Relaxed point defects in Al2SiBeO6 (C2)

Each is one defect in a periodic cell, named by the atoms that it adds and removes. Nearby atoms may have rearranged, and its site needn't be the most stable one. Unless it was free, the lattice is the bulk crystal's, which may come from another functional.

One interstitial Cl atom (Al24Be12ClO72Si12, charge -1), loosely relaxed in r2SCAN+rVV10:
121
Lattice="0.8869 8.1817 -4.6811 9.7629 0 -4.6595 -7.1022 0 -9.3839" pbc="T T T"
O 4.27 7.537 -17.054
Al 3.352 6.117 -16.445
Be 0.3 7.45 -16.203
O 2.029 7.508 -15.828
O 3.861 6.115 -14.686
O -0.446 7.58 -14.699
O -0.644 4.792 -14.584
Al 2.657 2.42 -14.078
O 2.566 4.199 -14.086
Al -1.768 6.399 -14.071
Al 2.628 7.384 -14.064
Si 0.997 4.654 -14.013
Si 4.148 4.685 -13.828
O 1.508 0.696 -13.51
O -2.947 4.806 -13.52
O -3.103 7.564 -13.474
O 1.402 6.121 -13.355
O 5.746 7.571 -13.433
O 0.841 3.162 -13.323
O -0.901 0.686 -12.376
O 3.289 2.164 -12.371
O -5.313 4.739 -12.402
O -1.122 6.178 -12.377
O -1.224 3.382 -12.272
O 3.301 7.469 -12.321
O 3.678 4.82 -12.193
Be -3.822 7.433 -11.975
Be 4.962 7.386 -11.946
Be 0.399 3.218 -11.834
Al 2.185 0.87 -11.725
Al -2.25 1.897 -11.726
Al -2.255 4.896 -11.727
Al 6.601 4.907 -11.723
Al 2.248 5.968 -11.688
Be -4.929 3.261 -11.54
Be 3.87 3.36 -11.477
Be -0.561 7.377 -11.507
Be 8.294 7.394 -11.491
O -3.305 3.375 -11.162
O -3.559 0.656 -11.106
O 5.551 3.36 -11.099
O 0.87 4.71 -11.066
O -3.364 6.2 -11.097
O 1.1 7.453 -11.097
O 1.044 2.068 -10.983
O 5.54 6.223 -11.036
O -5.946 0.695 -9.99
O 2.919 0.716 -9.957
O -1.541 1.99 -9.973
O -5.401 3.249 -10.041
O 3.091 3.473 -9.971
O -1.353 7.526 -10.009
O 7.558 7.575 -9.978
O -1.537 4.807 -9.943
O 7.36 4.815 -9.915
O 2.911 6.087 -9.948
Si -4.322 0.718 -9.662
Si 4.54 0.693 -9.658
Si 0.092 4.797 -9.639
Al 1.76 2.315 -9.351
Al -2.742 3.343 -9.386
Al 6.177 3.317 -9.384
Al -2.731 6.365 -9.384
Al 6.192 6.451 -9.382
Al 1.749 7.419 -9.376
Si -1.029 0.713 -9.112
Si 3.404 4.798 -9.097
O 0.602 0.702 -8.8
O 5.016 1.975 -8.787
O 0.412 3.476 -8.752
O -3.871 4.806 -8.825
O 5.033 4.794 -8.796
O 0.602 6.076 -8.776
O 9.565 6.092 -8.827
O 4.83 7.586 -8.763
O -3.776 1.932 -8.744
O -1.779 0.618 -7.665
O 7.063 0.626 -7.673
O 2.436 2.095 -7.682
O 6.812 3.29 -7.665
O 2.629 4.731 -7.666
O -2.011 6.182 -7.702
O 6.755 6.281 -7.693
O -2.022 3.369 -7.64
O 2.422 7.465 -7.646
Be 8.44 3.044 -7.415
Be -0.358 3.307 -7.271
Be 4.094 7.412 -7.25
Al 5.69 1.855 -7.053
Al 1.309 0.794 -7.047
Al -3.091 1.875 -7.041
Al 5.715 4.918 -7.011
Al 1.313 5.974 -7.049
Be 2.97 3.314 -6.822
Cl 8.643 4.902 -6.723
O 0.217 7.464 -6.475
O -4.427 0.639 -6.42
O 4.392 0.633 -6.416
O 0.191 2.087 -6.409
O 9.076 2.075 -6.383
O 4.633 3.382 -6.44
O 0.004 4.728 -6.432
O 4.609 6.199 -6.359
O 6.385 1.94 -5.351
O 2.015 0.718 -5.276
O -2.418 1.956 -5.305
O 2.209 3.481 -5.334
O 2.043 6.088 -5.328
Si 3.647 0.721 -4.97
Si -0.76 4.805 -4.997
Al 0.883 2.306 -4.741
Al 5.323 3.326 -4.682
Al 0.889 7.462 -4.75
Si 2.54 4.808 -4.462
Si -1.932 0.662 -4.45
Si 6.979 0.743 -4.432
O -0.483 3.42 -4.173
O -0.299 0.698 -4.137
O 4.142 1.995 -4.098
O 1.556 2.092 -3.064
Al 0.461 0.81 -2.373

One interstitial Cl atom (Al24Be12ClO72Si12, charge +1), loosely relaxed in r2SCAN+rVV10:
121
Lattice="0.8869 8.1817 -4.6811 9.7629 0 -4.6595 -7.1022 0 -9.3839" pbc="T T T"
O 4.316 7.424 -17.026
Al 3.355 5.894 -16.369
Cl 0.972 6.8 -16.444
Be -0.898 7.512 -16.168
O 1.954 4.595 -15.706
O 2.377 7.515 -15.684
O 4.05 3.421 -14.652
O -0.58 4.815 -14.674
O 3.92 6.027 -14.603
O -0.627 7.645 -14.575
Si 1.064 4.78 -14.344
Al 2.659 2.313 -14.058
Al -1.791 6.39 -13.972
Al 2.793 7.396 -13.964
Si 4.355 4.73 -13.741
O -2.886 4.825 -13.531
O 1.553 6.075 -13.481
O 1.463 0.659 -13.413
O 1.321 3.46 -13.427
O -3.104 7.561 -13.433
O 5.789 7.568 -13.415
O -1.184 0.683 -12.388
O 3.383 2.095 -12.389
O -5.232 4.669 -12.372
O -1.117 3.387 -12.322
O 3.544 4.694 -12.331
O -1.071 6.176 -12.339
O 3.35 7.448 -12.262
Be 0.573 3.293 -11.93
Be -3.83 7.404 -11.933
Be 5.006 7.405 -11.943
Al 2.316 0.846 -11.703
Al -2.276 1.982 -11.728
Al -2.2 4.906 -11.696
Al 6.703 4.864 -11.709
Al 2.216 5.94 -11.708
Be -4.976 3.265 -11.504
Be 3.902 3.295 -11.48
Be -0.543 7.404 -11.478
Be 8.331 7.382 -11.451
O -3.556 0.641 -11.114
O 1.107 2.062 -11.071
O -3.317 3.381 -11.109
O 5.573 3.351 -11.095
O 0.906 4.706 -11.08
O 5.512 6.146 -11.131
O -3.317 6.186 -11.053
O 1.122 7.438 -11.121
O -5.935 0.685 -9.957
O -1.498 2.01 -9.981
O 3.101 3.436 -9.998
O 2.92 6.05 -9.97
O -1.31 7.552 -9.979
O 2.996 0.747 -9.897
O -1.495 4.789 -9.934
O 7.399 4.786 -9.929
O 7.522 7.528 -9.931
Si -4.304 0.697 -9.64
Si 4.617 0.72 -9.612
Si 0.135 4.771 -9.643
Al 6.098 6.404 -9.509
Al 1.776 2.278 -9.373
Al -2.641 3.322 -9.361
Al 6.239 3.317 -9.354
Al -2.643 6.401 -9.363
Al 1.759 7.398 -9.385
Si -1.017 0.75 -9.069
Si 3.394 4.755 -9.116
O 0.624 0.686 -8.805
O -3.784 1.965 -8.777
O 0.45 3.446 -8.761
O -3.78 4.761 -8.796
O 5.019 4.753 -8.827
O 0.627 6.049 -8.771
O 9.686 5.959 -8.783
O 4.808 7.574 -8.773
O 5.097 1.988 -8.727
O 6.63 6.111 -7.832
O 2.45 2.077 -7.679
O 2.67 4.717 -7.655
O -1.966 6.178 -7.677
O 7.107 0.618 -7.628
O -1.757 0.66 -7.618
O -1.977 3.351 -7.626
O 6.887 3.369 -7.595
O 2.401 7.44 -7.637
Be -0.312 3.284 -7.256
Be 3.964 7.429 -7.296
Be 8.596 3.266 -7.215
Al 1.317 0.804 -7.022
Al 5.811 1.846 -6.999
Al -3.082 1.871 -7.022
Al 5.679 4.785 -7.027
Al 1.313 5.94 -7.032
Be 2.965 3.283 -6.814
O -4.393 0.639 -6.395
O 4.463 0.628 -6.375
O 0.208 2.082 -6.368
O 4.663 3.365 -6.408
O 0.031 4.691 -6.42
O 4.768 6.327 -6.403
O 0.23 7.427 -6.409
O 9.076 2.04 -6.333
O 2.027 0.71 -5.258
O -2.384 1.974 -5.276
O 2.226 3.458 -5.318
O 2.121 6.06 -5.334
O 6.478 1.952 -5.244
Si 3.655 0.751 -4.963
Si -0.72 4.744 -4.977
Al 0.894 2.288 -4.685
Al 5.361 3.316 -4.673
Al 0.935 7.391 -4.691
Si 2.578 4.777 -4.452
Si -1.892 0.691 -4.411
Si 6.918 0.662 -4.325
O -0.263 0.686 -4.114
O 4.107 2.052 -4.104
O -0.448 3.423 -4.073
O 1.565 2.067 -2.993
Al 0.431 0.787 -2.341

One interstitial Cl atom (Al24Be12ClO72Si12, charge +3), loosely relaxed in r2SCAN+rVV10:
121
Lattice="0.8869 8.1817 -4.6811 9.7629 0 -4.6595 -7.1022 0 -9.3839" pbc="T T T"
O 4.188 7.485 -17.023
Al 3.124 5.962 -16.378
Be 0.309 7.414 -16.161
O 1.764 4.747 -15.751
O 1.991 7.454 -15.793
O 3.91 3.556 -14.671
O 3.823 6.122 -14.653
O -0.654 4.871 -14.619
O -0.422 7.554 -14.648
Si 0.983 4.892 -14.329
Al 2.442 2.5 -14.161
Al 2.681 7.45 -14.034
Al -1.634 6.382 -13.939
Si 4.329 4.859 -13.781
O 1.501 0.779 -13.494
O -2.91 4.765 -13.465
O -3.109 7.383 -13.526
O 1.254 3.56 -13.429
O 1.523 6.123 -13.441
O 5.773 7.577 -13.427
O 3.445 2.133 -12.528
O -5.332 4.735 -12.357
O -0.91 0.648 -12.315
O -1.133 3.355 -12.274
O 3.562 4.75 -12.33
O -1.039 6.161 -12.29
O 3.337 7.475 -12.302
Be -3.83 7.376 -11.972
Be 0.524 3.342 -11.924
Be 5.018 7.408 -11.93
Al 2.164 0.701 -11.7
Al -2.327 1.824 -11.664
Al -2.212 4.883 -11.692
Al 6.692 4.923 -11.689
Al 2.227 6 -11.699
Be -5.005 3.284 -11.474
Be 8.294 7.383 -11.475
Be -0.512 7.391 -11.44
Be 4.023 3.557 -11.34
O -3.593 0.47 -11.172
O 1.241 2.137 -11.14
O 0.929 4.732 -11.082
O -3.325 6.186 -11.06
O 5.563 6.194 -11.055
O 1.138 7.468 -11.099
O -3.356 3.332 -11.047
O 5.601 3.424 -11.028
O 2.963 0.732 -9.974
O 3.16 3.503 -9.98
O 2.945 6.089 -9.951
O -1.307 7.582 -9.968
O -1.575 1.963 -9.939
O -1.478 4.811 -9.939
O 7.384 4.823 -9.889
O 7.58 7.572 -9.938
Si 0.157 4.799 -9.656
Si 4.595 0.72 -9.63
Al 1.817 2.32 -9.38
Al -2.555 3.419 -9.357
Al -2.658 6.435 -9.375
Al 6.267 6.389 -9.384
Al 1.8 7.417 -9.37
Al 6.219 3.357 -9.299
Si -1.015 0.704 -9.086
Si 3.42 4.82 -9.06
O 4.947 7.571 -8.896
O 0.629 0.74 -8.827
Cl -4.96 1.502 -8.762
O 5.082 2.001 -8.753
O 0.463 3.468 -8.779
O -3.808 4.814 -8.805
O 0.642 6.079 -8.787
O 5.047 4.83 -8.747
O 9.502 6.045 -8.734
O -3.675 2.233 -8.438
O 2.468 2.102 -7.688
O -1.97 6.186 -7.704
O -1.762 0.614 -7.637
O 7.091 0.636 -7.605
O -1.913 3.402 -7.578
O 6.872 3.393 -7.576
O 2.633 4.717 -7.643
O 6.8 6.22 -7.621
O 2.521 7.37 -7.55
Be 4.381 7.453 -7.515
Be 8.522 3.34 -7.255
Be -0.267 3.303 -7.244
Al 1.252 5.906 -7.072
Al 1.342 0.821 -7.031
Al 5.776 1.889 -7.009
Al 5.751 4.873 -7
Al -2.864 1.878 -6.855
Be 2.993 3.304 -6.803
O 0.165 7.367 -6.477
O -4.357 0.661 -6.394
O 4.467 0.676 -6.43
O 0.22 2.088 -6.355
O 9.046 2.089 -6.39
O 4.665 3.404 -6.394
O 0.05 4.701 -6.365
O 4.52 6.275 -6.317
Si 3.369 7.474 -5.69
O 6.472 2.006 -5.256
O 2.23 3.468 -5.288
O 2.146 6.086 -5.32
O 2.053 0.709 -5.238
O -2.329 2.014 -5.174
Si 3.69 0.752 -5.016
Si -0.752 4.766 -4.95
Al 0.905 2.306 -4.67
Al 0.722 7.406 -4.709
Al 5.313 3.31 -4.631
Si -1.876 0.682 -4.355
Si 6.939 0.728 -4.376
Si 2.572 4.753 -4.378
O -0.235 0.668 -4.091
O 4.158 1.976 -4.063
O -0.44 3.462 -4.052
O 1.55 2.085 -2.967
Al 0.405 0.813 -2.359
O 1.098 0.294 -0.752

One interstitial Cl atom (Al24Be12ClO72Si12, atomic moments summing to 0.9 μB), loosely relaxed in r2SCAN+rVV10:
121
Lattice="0.8869 8.1817 -4.6811 9.7629 0 -4.6595 -7.1022 0 -9.3839" pbc="T T T"
O 4.271 7.549 -17.059
Al 3.363 6.133 -16.454
Be 0.318 7.449 -16.188
O 2.034 7.505 -15.827
O 3.843 6.103 -14.681
O -0.438 7.574 -14.696
O -0.662 4.788 -14.591
Al 2.679 2.353 -14.097
O 2.543 4.174 -14.094
Al -1.776 6.406 -14.075
Al 2.635 7.405 -14.06
Si 0.941 4.701 -14.017
Si 4.185 4.705 -13.826
O 1.502 0.71 -13.511
O -2.947 4.806 -13.521
O -3.104 7.567 -13.474
O 1.413 6.124 -13.358
O 5.742 7.568 -13.436
O 0.875 3.241 -13.273
O -0.9 0.666 -12.37
O 3.287 2.167 -12.385
O -5.313 4.745 -12.406
O -1.118 6.173 -12.384
O -1.217 3.368 -12.278
O 3.304 7.464 -12.32
O 3.63 4.797 -12.227
Be -3.82 7.438 -11.973
Be 4.965 7.387 -11.948
Be 0.401 3.239 -11.789
Al 2.186 0.873 -11.721
Al -2.25 1.881 -11.725
Al -2.255 4.9 -11.728
Al 6.61 4.901 -11.723
Al 2.231 5.989 -11.673
Be -4.926 3.272 -11.574
Be 3.869 3.345 -11.473
Be -0.567 7.38 -11.508
Be 8.295 7.392 -11.495
O -3.307 3.369 -11.162
O -3.557 0.647 -11.111
O 5.543 3.36 -11.104
O 0.865 4.72 -11.053
O -3.367 6.2 -11.096
O 1.097 7.457 -11.098
O 1.046 2.071 -10.978
O 5.522 6.202 -11.047
O -5.443 3.299 -10.082
O -5.946 0.71 -9.992
O 2.922 0.716 -9.958
O -1.54 1.985 -9.976
O 3.093 3.473 -9.975
O -1.353 7.529 -10.013
O 7.552 7.562 -9.978
O -1.54 4.807 -9.943
O 7.359 4.816 -9.915
O 2.911 6.087 -9.949
Si -4.317 0.715 -9.669
Si 4.544 0.695 -9.656
Si 0.088 4.808 -9.625
Al -2.723 3.34 -9.39
Al 6.174 3.313 -9.387
Al -2.724 6.375 -9.386
Al 6.192 6.422 -9.387
Al 1.75 7.422 -9.374
Al 1.761 2.319 -9.344
Si -1.028 0.711 -9.11
Si 3.403 4.798 -9.098
O 0.602 0.701 -8.797
O -3.8 1.951 -8.762
O 5.02 1.975 -8.783
O -3.871 4.802 -8.825
O 5.036 4.796 -8.799
O 0.601 6.085 -8.767
O 9.561 6.091 -8.812
O 4.849 7.569 -8.759
O 0.41 3.48 -8.748
O -1.789 0.621 -7.67
O 7.067 0.629 -7.671
O 2.439 2.093 -7.681
O 6.813 3.296 -7.66
O 2.632 4.731 -7.666
O -2.013 6.181 -7.704
O 6.798 6.241 -7.678
O -2.025 3.37 -7.643
O 2.427 7.466 -7.646
Be 8.43 3.028 -7.431
Be -0.357 3.306 -7.268
Be 4.093 7.407 -7.255
Al 1.312 0.797 -7.043
Al 5.698 1.849 -7.046
Al -3.098 1.877 -7.047
Al 5.702 4.896 -7.015
Al 1.315 5.976 -7.048
Be 2.968 3.311 -6.822
Cl 8.667 4.894 -6.688
O 0.214 7.469 -6.471
O -4.428 0.644 -6.423
O 4.409 0.625 -6.41
O 0.191 2.088 -6.407
O 9.076 2.079 -6.387
O 4.635 3.373 -6.436
O 0.005 4.731 -6.429
O 4.62 6.195 -6.368
O 2.022 0.709 -5.275
O -2.42 1.961 -5.308
O 6.411 1.954 -5.329
O 2.21 3.483 -5.334
O 2.046 6.095 -5.328
Si 3.652 0.704 -4.969
Si -0.76 4.808 -4.997
Al 0.887 7.462 -4.753
Al 0.884 2.308 -4.742
Al 5.298 3.315 -4.679
Si -1.932 0.666 -4.454
Si 2.54 4.812 -4.468
Si 6.97 0.723 -4.429
O -0.486 3.427 -4.164
O -0.299 0.702 -4.139
O 4.144 1.979 -4.095
O 1.555 2.094 -3.067
Al 0.462 0.805 -2.385

One interstitial Cl atom (Al24Be12ClO72Si12, charge +2, atomic moments summing to 0.9 μB), loosely relaxed in r2SCAN+rVV10:
121
Lattice="0.8869 8.1817 -4.6811 9.7629 0 -4.6595 -7.1022 0 -9.3839" pbc="T T T"
O 4.312 7.428 -17.02
Al 3.409 5.883 -16.376
Cl 0.964 6.828 -16.43
Be -1.133 7.572 -16.15
O 1.91 4.658 -15.747
O 2.349 7.524 -15.7
O 4.036 3.447 -14.668
O -0.586 4.825 -14.674
O 3.911 6.038 -14.611
O -0.617 7.627 -14.603
Si 1.053 4.793 -14.334
Al 2.673 2.323 -14.058
Al -1.783 6.374 -13.963
Al 2.799 7.406 -13.96
Si 4.356 4.742 -13.742
O -2.882 4.818 -13.534
O 1.552 6.087 -13.487
O 1.474 0.662 -13.419
O 1.331 3.469 -13.442
O -3.1 7.549 -13.44
O 5.789 7.567 -13.415
O -1.141 0.655 -12.368
O 3.397 2.105 -12.397
O -5.222 4.656 -12.381
O -1.103 3.384 -12.326
O 3.545 4.703 -12.334
O -1.066 6.172 -12.337
O 3.352 7.448 -12.26
Be 0.583 3.3 -11.934
Be -3.816 7.406 -11.93
Be 5.008 7.402 -11.939
Al 2.337 0.859 -11.712
Al -2.243 1.996 -11.724
Al -2.198 4.905 -11.691
Al 6.699 4.866 -11.709
Al 2.221 5.943 -11.704
Be -4.964 3.259 -11.503
Be 3.911 3.306 -11.479
Be -0.539 7.401 -11.476
Be 8.327 7.381 -11.454
O -3.509 0.595 -11.123
O 1.12 2.062 -11.078
O -3.312 3.37 -11.111
O 5.577 3.356 -11.096
O 0.912 4.704 -11.081
O 5.512 6.146 -11.124
O -3.318 6.182 -11.054
O 1.123 7.438 -11.124
O -5.922 0.686 -9.969
O -1.492 2.001 -9.985
O 3.112 3.439 -9.996
O 2.922 6.055 -9.963
O -1.31 7.553 -9.98
O 2.995 0.739 -9.908
O -1.494 4.784 -9.936
O 7.391 4.802 -9.906
O 7.527 7.522 -9.92
Si -4.293 0.686 -9.646
Si 4.619 0.717 -9.613
Si 0.137 4.767 -9.645
Al 6.11 6.389 -9.504
Al 1.782 2.283 -9.372
Al -2.636 3.321 -9.359
Al 6.235 3.311 -9.357
Al -2.64 6.4 -9.361
Al 1.746 7.394 -9.389
Si -1.011 0.739 -9.078
Si 3.398 4.759 -9.113
O 0.627 0.675 -8.817
O -3.78 1.96 -8.791
O 0.451 3.444 -8.76
O -3.781 4.762 -8.801
O 5.031 4.769 -8.814
O 0.621 6.046 -8.771
O 5.096 1.987 -8.728
O 9.646 5.976 -8.741
O 4.823 7.564 -8.745
O 6.65 6.14 -7.78
O 2.454 2.069 -7.683
O 2.673 4.717 -7.651
O -1.966 6.176 -7.674
O -1.759 0.649 -7.633
O 7.109 0.622 -7.624
O -1.978 3.349 -7.625
O 6.887 3.379 -7.596
O 2.378 7.435 -7.637
Be -0.315 3.28 -7.255
Be 3.908 7.393 -7.318
Be 8.571 3.276 -7.236
Al 1.321 0.8 -7.021
Al 5.803 1.838 -7.001
Al -3.078 1.87 -7.025
Al 5.673 4.772 -7.019
Al 1.298 5.932 -7.034
Be 2.966 3.274 -6.818
O -4.391 0.639 -6.398
O 4.466 0.62 -6.363
O 0.21 2.078 -6.369
O 4.664 3.355 -6.405
O 0.025 4.694 -6.406
O 4.745 6.317 -6.413
O 0.224 7.433 -6.402
O 9.081 2.069 -6.337
O -2.383 1.976 -5.277
O 2.236 3.442 -5.318
O 2.097 6.05 -5.325
O 2.032 0.701 -5.248
O 6.485 1.954 -5.247
Si 3.657 0.738 -4.953
Si -0.727 4.747 -4.968
Al 0.895 2.281 -4.686
Al 5.361 3.311 -4.673
Al 0.932 7.395 -4.691
Si 2.585 4.765 -4.462
Si -1.895 0.692 -4.412
Si 6.932 0.668 -4.341
O -0.265 0.689 -4.113
O 4.133 2.027 -4.085
O -0.443 3.429 -4.068
O 1.572 2.057 -2.988
Al 0.421 0.788 -2.343
